Relaxed structures: Zn0.3125Cd0.6875Te/Zn0.3125Cd0.5Mg0.1875Se0.3125Te0.6875 on Zn0.3125Cd0.5Mg0.1875Se0.3125Te0.6875(001)

Each layer is strained to the substrate's lattice, and an alloy is one quasirandom cell.

Bulk Zn0.3125Cd0.6875Te, strained in its (001) plane (11 Cd, 16 Te and 5 Zn atoms), relaxed in r2SCAN+rVV10:
32
Lattice="8.8219 0 0 0 8.8219 0 0 0 13.171" pbc="T T T"
Zn 4.416 0.049 0.821
Zn 8.818 0.039 0.822
Cd 4.431 4.377 0.823
Zn 8.82 4.368 0.823
Te 2.208 0.007 2.276
Te 6.615 0.112 2.338
Te 6.722 4.309 2.437
Te 2.11 4.411 2.372
Cd 2.196 2.178 4.04
Zn 6.633 2.183 4.002
Cd 6.631 6.649 4.011
Cd 2.192 6.651 4.029
Te 4.519 2.205 5.6
Te 8.717 2.191 5.625
Te 4.404 6.615 5.734
Te 0.007 6.617 5.76
Cd 0.015 0.043 7.408
Cd 4.387 0.047 7.401
Cd 0.017 4.355 7.415
Cd 4.39 4.361 7.408
Te 6.618 0.001 9.082
Te 6.614 4.408 9.107
Te 2.192 0.108 9.169
Te 2.203 4.295 9.195
Zn 2.178 2.186 10.796
Cd 6.642 2.192 10.805
Cd 2.172 6.625 10.79
Cd 6.646 6.629 10.799
Te 4.312 2.111 12.353
Te 0.095 2.205 12.447
Te 4.419 6.723 12.474
Te 8.809 6.612 12.573

Bulk Zn0.3125Cd0.5Mg0.1875Se0.3125Te0.6875, strained in its (001) plane (8 Cd, 3 Mg, 5 Se, 11 Te and 5 Zn atoms), relaxed in r2SCAN+rVV10:
32
Lattice="8.8219 0 0 0 8.8219 0 0 0 12.441" pbc="T T T"
Zn 0.005 4.537 0.621
Zn 0.023 8.704 0.617
Cd 4.387 4.454 0.722
Mg 4.384 8.814 0.683
Te 6.713 0.021 2.162
Te 6.745 4.401 2.201
Te 2.069 4.509 2.303
Te 2.107 8.718 2.272
Cd 2.099 2.192 3.938
Cd 6.754 2.208 3.927
Zn 2.154 6.621 3.873
Cd 6.633 6.625 3.867
Te 4.301 6.592 5.415
Te 4.445 2.221 5.534
Te 0.089 6.637 5.482
Se 8.816 2.182 5.583
Mg 8.708 0.087 7.038
Cd 0.014 4.356 7.109
Cd 4.478 8.767 7.189
Cd 4.411 4.456 7.256
Se 6.715 8.685 8.645
Te 2.105 0.042 8.676
Se 2.156 4.339 8.706
Se 6.684 4.543 8.673
Cd 6.688 2.199 10.011
Zn 2.152 2.279 10.055
Mg 2.038 6.483 10.142
Zn 6.778 6.613 10.067
Te 4.503 6.647 11.434
Te 4.323 2.208 11.507
Se 8.744 6.607 11.643
Te 0.106 2.224 11.705

A superlattice of the two layers (27 Cd, 4 Mg, 6 Se, 42 Te and 17 Zn atoms), relaxed in r2SCAN:
96
Lattice="8.8219 0 0 0 8.8219 0 0 0 38.4129" pbc="T T T"
Zn 4.412 0.029 0.808
Zn 8.814 0.107 0.815
Zn 8.813 4.322 0.797
Cd 4.433 4.418 0.786
Te 2.207 0.034 2.261
Te 6.61 0.092 2.327
Te 2.111 4.396 2.335
Te 6.717 4.325 2.414
Cd 2.205 2.19 4.042
Zn 6.624 2.186 3.966
Cd 2.178 6.65 3.982
Cd 6.647 6.646 4.019
Te 4.529 2.207 5.59
Te 8.709 2.192 5.603
Te 4.39 6.615 5.699
Te 0.024 6.616 5.755
Cd 0.023 0.049 7.4
Cd 4.391 0.039 7.38
Cd 0.023 4.348 7.405
Cd 4.396 4.37 7.387
Te 6.616 4.412 9.091
Te 6.619 8.818 9.068
Te 2.206 0.109 9.159
Te 2.216 4.3 9.18
Zn 2.203 2.193 10.783
Cd 6.644 2.192 10.788
Cd 2.195 6.625 10.788
Cd 6.647 6.627 10.792
Te 4.326 2.117 12.358
Te 0.107 2.206 12.416
Te 4.434 6.712 12.495
Te 8.82 6.606 12.554
Zn 0.006 0.04 13.961
Zn 4.43 0.051 13.999
Zn 0.012 4.36 13.975
Cd 4.447 4.367 14.035
Te 2.199 0.009 15.431
Te 6.655 0.126 15.5
Te 6.767 4.281 15.62
Te 2.1 4.402 15.553
Cd 6.69 6.649 17.14
Cd 2.151 2.163 17.217
Zn 6.725 2.167 17.218
Cd 2.148 6.657 17.194
Te 4.529 2.157 18.695
Te 4.428 6.649 18.8
Te 8.76 2.173 18.938
Te 8.818 6.631 18.994
Mg 4.403 0.029 20.442
Zn 0.009 4.393 20.424
Cd 4.384 4.364 20.421
Zn 8.818 0 20.485
Te 6.675 0.025 22.001
Te 6.716 4.371 21.974
Te 2.095 4.436 22.064
Te 2.134 8.772 22.054
Zn 2.154 6.609 23.581
Cd 6.631 6.591 23.652
Cd 2.112 2.184 23.791
Cd 6.726 2.215 23.751
Te 0.108 6.639 25.239
Te 4.281 6.581 25.176
Te 4.443 2.221 25.379
Se 8.801 2.182 25.395
Mg 8.708 0.076 26.834
Cd 0.012 4.376 26.899
Cd 4.469 8.736 26.979
Cd 4.397 4.478 27.056
Se 6.711 8.677 28.434
Te 2.099 0.047 28.478
Se 2.148 4.353 28.508
Se 6.675 4.55 28.463
Cd 6.669 2.2 29.8
Zn 2.15 2.292 29.861
Mg 2.043 6.494 29.935
Zn 6.768 6.611 29.867
Te 4.497 6.64 31.246
Te 4.315 2.203 31.325
Se 8.743 6.598 31.418
Te 0.093 2.243 31.493
Zn 0.014 8.701 32.803
Zn 8.812 4.553 32.873
Mg 4.361 8.801 32.936
Cd 4.384 4.452 32.986
Te 6.722 0.028 34.351
Te 6.743 4.412 34.477
Te 2.059 8.705 34.485
Te 2.051 4.55 34.559
Cd 2.021 2.192 36.112
Cd 6.657 6.676 36.1
Cd 6.813 2.172 36.157
Zn 2.096 6.657 36.159
Te 4.411 2.109 37.618
Te 4.307 6.741 37.626
Te 0.042 6.634 37.825
Se 0.011 2.207 37.875
